Relaxed structures from a DFT study of SiBr2I adsorbed on Si-terminated Mo5Si3(110)

They can include metastable forms and reference structures, such as a clean host or a free molecule. Learned potentials proposed many of the starting structures, and made any amorphous part.

A slab (Br2IMo30Si25), relaxed in rev-vdW-DF2 with the first 21 atoms held:
58
Lattice="10.0396 0 0 -0.743 10.012 0 0 0 22.5" pbc="T T F"
Si 9.141 0.834 6
Si 7.344 2.503 6
Si 5.547 4.172 6
Si 3.75 5.84 6
Si 1.953 7.509 6
Si 0.156 9.178 6
Mo 6.842 0.161 7.01
Mo 1.4 1.508 7.01
Mo 3.248 3.498 7.01
Mo 7.846 4.845 7.01
Mo -0.346 6.835 7.01
Mo 4.251 8.183 7.01
Si 4.121 0.834 7.129
Si 0.527 4.172 7.129
Si 6.973 7.509 7.129
Mo 8.93 2.409 8.058
Mo 5.758 2.597 8.058
Mo 5.335 5.746 8.058
Mo 2.164 5.935 8.058
Mo 1.741 9.083 8.058
Mo 8.61 9.272 8.058
Mo 5.008 0.01 9.393
Si 0.779 0.837 9.384
Si 7.474 0.843 9.379
Mo 3.231 1.661 9.427
Si 3.867 4.175 9.378
Si 7.222 4.177 9.388
Mo 7.861 6.684 9.429
Si 0.281 7.502 9.382
Si 3.617 7.5 9.377
Mo 6.085 8.332 9.393
Mo 1.414 3.345 9.466
Mo -0.365 4.996 9.465
Mo 5.741 2.606 10.726
Mo 5.344 5.742 10.736
Mo 1.736 9.095 10.733
Mo 8.619 9.257 10.726
Mo 8.957 2.439 10.765
Mo 2.132 5.901 10.757
Mo 6.849 0.163 11.718
Si 4.209 0.751 11.739
Si 6.89 7.584 11.741
Mo 4.244 8.17 11.712
Mo 1.439 1.493 11.828
Mo 3.28 3.463 11.81
Mo 7.818 4.874 11.84
Mo -0.375 6.873 11.82
Si 0.505 4.171 11.877
Si 9.13 0.82 12.755
Si 7.327 2.483 12.758
Si 5.543 4.17 12.796
Si 3.74 5.848 12.784
Si 1.969 7.506 12.783
Si 0.163 9.188 12.794
Br 2.559 2.324 14.082
I 8.521 6.114 14.271
Si 0.78 4.341 14.375
Br 9.404 2.754 15.421

A slab (Br2IMo30Si25), relaxed in rev-vdW-DF2 with the first 21 atoms held:
58
Lattice="10.0396 0 0 -0.743 10.012 0 0 0 22.5" pbc="T T F"
Si 9.141 0.834 6
Si 7.344 2.503 6
Si 5.547 4.172 6
Si 3.75 5.84 6
Si 1.953 7.509 6
Si 0.156 9.178 6
Mo 6.842 0.161 7.01
Mo 1.4 1.508 7.01
Mo 3.248 3.498 7.01
Mo 7.846 4.845 7.01
Mo -0.346 6.835 7.01
Mo 4.251 8.183 7.01
Si 4.121 0.834 7.129
Si 0.527 4.172 7.129
Si 6.973 7.509 7.129
Mo 8.93 2.409 8.058
Mo 5.758 2.597 8.058
Mo 5.335 5.746 8.058
Mo 2.164 5.935 8.058
Mo 1.741 9.083 8.058
Mo 8.61 9.272 8.058
Mo 5.002 0.015 9.425
Si 0.788 0.846 9.41
Si 7.468 0.839 9.379
Mo 3.234 1.653 9.449
Si 3.86 4.159 9.383
Si 7.228 4.163 9.38
Mo -0.355 4.986 9.422
Mo 7.851 6.684 9.423
Si 0.279 7.511 9.374
Si 3.619 7.515 9.379
Mo 6.086 8.326 9.424
Mo 1.41 3.344 9.456
Mo 8.975 2.397 10.747
Mo 5.731 2.589 10.728
Mo 5.33 5.75 10.705
Mo 2.153 5.912 10.725
Mo 1.732 9.115 10.743
Mo 8.592 9.256 10.696
Mo 6.803 0.138 11.721
Mo 7.856 4.834 11.733
Mo -0.372 6.774 11.709
Mo 4.251 8.203 11.732
Si 4.121 0.839 11.82
Si 0.53 4.164 11.825
Si 6.965 7.5 11.832
Mo 1.38 1.452 11.938
Mo 3.269 3.546 11.875
Si 7.346 2.485 12.729
Si 5.598 4.192 12.748
Si 1.936 7.502 12.723
Si 0.073 9.064 12.75
Si 9.065 0.757 12.765
Si 3.778 5.904 12.763
Si 2.884 3.471 14.313
Br 1.756 1.417 14.687
Br 1.456 4.869 15.416
I 4.843 3.298 15.913

A slab (Br2IMo30Si25), relaxed in rev-vdW-DF2 with the first 21 atoms held:
58
Lattice="10.0396 0 0 -0.743 10.012 0 0 0 22.5" pbc="T T F"
Si 9.141 0.834 6
Si 7.344 2.503 6
Si 5.547 4.172 6
Si 3.75 5.84 6
Si 1.953 7.509 6
Si 0.156 9.178 6
Mo 6.842 0.161 7.01
Mo 1.4 1.508 7.01
Mo 3.248 3.498 7.01
Mo 7.846 4.845 7.01
Mo -0.346 6.835 7.01
Mo 4.251 8.183 7.01
Si 4.121 0.834 7.129
Si 0.527 4.172 7.129
Si 6.973 7.509 7.129
Mo 8.93 2.409 8.058
Mo 5.758 2.597 8.058
Mo 5.335 5.746 8.058
Mo 2.164 5.935 8.058
Mo 1.741 9.083 8.058
Mo 8.61 9.272 8.058
Mo 4.998 0.015 9.424
Si 0.789 0.849 9.411
Si 7.47 0.832 9.374
Mo 1.41 3.348 9.449
Si 3.861 4.155 9.391
Si 7.222 4.168 9.379
Mo -0.356 4.989 9.425
Mo 7.854 6.687 9.422
Si 0.281 7.512 9.379
Si 3.619 7.514 9.378
Mo 6.085 8.325 9.423
Mo 3.23 1.654 9.456
Mo 8.961 2.406 10.738
Mo 5.733 2.583 10.727
Mo 5.338 5.74 10.711
Mo 2.153 5.905 10.721
Mo 1.731 9.129 10.748
Mo 8.6 9.26 10.696
Mo 6.785 0.134 11.71
Mo 7.873 4.852 11.73
Mo -0.363 6.796 11.721
Mo 4.244 8.2 11.727
Si 4.107 0.843 11.83
Si 0.534 4.166 11.822
Si 6.967 7.503 11.826
Mo 3.306 3.528 11.901
Mo 1.337 1.487 11.95
Si 9.029 0.752 12.746
Si 7.343 2.491 12.718
Si 3.754 5.901 12.739
Si 1.939 7.506 12.728
Si 5.623 4.207 12.766
Si 0.097 9.097 12.765
Si 3.417 3.189 14.353
I 1.157 1.942 14.829
Br 4.843 1.71 15.359
Br 3.362 4.9 15.875

A slab (Br2IMo30Si25), relaxed in rev-vdW-DF2 with the first 21 atoms held:
58
Lattice="10.0396 0 0 -0.743 10.012 0 0 0 22.5" pbc="T T F"
Si 9.141 0.834 6
Si 7.344 2.503 6
Si 5.547 4.172 6
Si 3.75 5.84 6
Si 1.953 7.509 6
Si 0.156 9.178 6
Mo 6.842 0.161 7.01
Mo 1.4 1.508 7.01
Mo 3.248 3.498 7.01
Mo 7.846 4.845 7.01
Mo -0.346 6.835 7.01
Mo 4.251 8.183 7.01
Si 4.121 0.834 7.129
Si 0.527 4.172 7.129
Si 6.973 7.509 7.129
Mo 8.93 2.409 8.058
Mo 5.758 2.597 8.058
Mo 5.335 5.746 8.058
Mo 2.164 5.935 8.058
Mo 1.741 9.083 8.058
Mo 8.61 9.272 8.058
Mo 5 0.01 9.423
Si 0.77 0.836 9.379
Si 7.465 0.836 9.374
Mo 3.236 1.652 9.422
Mo 1.407 3.352 9.425
Si 3.876 4.174 9.378
Si 7.234 4.187 9.412
Mo -0.36 4.992 9.449
Si 0.264 7.495 9.391
Si 3.631 7.502 9.379
Mo 6.09 8.323 9.424
Mo 7.856 6.681 9.456
Mo 8.925 2.439 10.739
Mo 5.746 2.587 10.696
Mo 5.382 5.739 10.748
Mo 2.135 5.921 10.721
Mo 1.735 9.086 10.712
Mo 8.598 9.246 10.726
Mo 6.82 0.101 11.71
Mo 1.405 1.536 11.73
Mo 3.211 3.478 11.721
Mo 4.27 8.177 11.728
Si 4.115 0.828 11.826
Si 0.521 4.178 11.822
Si 6.981 7.495 11.83
Mo -0.32 6.896 11.9
Mo 7.83 4.78 11.95
Si 9.129 0.832 12.718
Si 7.268 2.385 12.746
Si 3.748 5.826 12.728
Si 2.014 7.517 12.739
Si 5.472 4.107 12.766
Si 0.185 9.256 12.767
Si 9.37 6.989 14.352
I 8.3 4.638 14.829
Br 7.787 8.298 15.359
Br 1.043 7.066 15.875

A slab (Br2IMo30Si25), relaxed in rev-vdW-DF2 with the first 21 atoms held:
58
Lattice="10.0396 0 0 -0.743 10.012 0 0 0 22.5" pbc="T T F"
Si 9.141 0.834 6
Si 7.344 2.503 6
Si 5.547 4.172 6
Si 3.75 5.84 6
Si 1.953 7.509 6
Si 0.156 9.178 6
Mo 6.842 0.161 7.01
Mo 1.4 1.508 7.01
Mo 3.248 3.498 7.01
Mo 7.846 4.845 7.01
Mo -0.346 6.835 7.01
Mo 4.251 8.183 7.01
Si 4.121 0.834 7.129
Si 0.527 4.172 7.129
Si 6.973 7.509 7.129
Mo 8.93 2.409 8.058
Mo 5.758 2.597 8.058
Mo 5.335 5.746 8.058
Mo 2.164 5.935 8.058
Mo 1.741 9.083 8.058
Mo 8.61 9.272 8.058
Mo 5 0.01 9.424
Si 0.767 0.841 9.379
Si 7.467 0.836 9.374
Mo 3.234 1.652 9.424
Mo 1.407 3.353 9.425
Si 3.873 4.176 9.379
Si 7.234 4.184 9.409
Mo -0.361 4.991 9.449
Si 0.266 7.496 9.383
Si 3.634 7.5 9.38
Mo 6.09 8.324 9.422
Mo 7.855 6.682 9.456
Mo 8.92 2.441 10.743
Mo 5.74 2.581 10.695
Mo 5.38 5.734 10.747
Mo 2.137 5.927 10.728
Mo 1.736 9.088 10.705
Mo 8.599 9.25 10.725
Mo 6.817 0.1 11.709
Mo 1.399 1.529 11.733
Mo 3.209 3.476 11.721
Mo 4.262 8.171 11.733
Si 4.113 0.825 11.833
Si 0.527 4.177 11.82
Si 6.975 7.503 11.825
Mo 7.826 4.79 11.937
Mo -0.325 6.884 11.876
Si 9.124 0.829 12.723
Si 7.261 2.39 12.75
Si 3.752 5.822 12.73
Si 2.004 7.53 12.748
Si 5.471 4.095 12.765
Si 0.184 9.243 12.763
Si 9.331 6.809 14.314
Br 8.201 4.756 14.687
Br 7.901 8.209 15.415
I 1.248 6.639 15.916
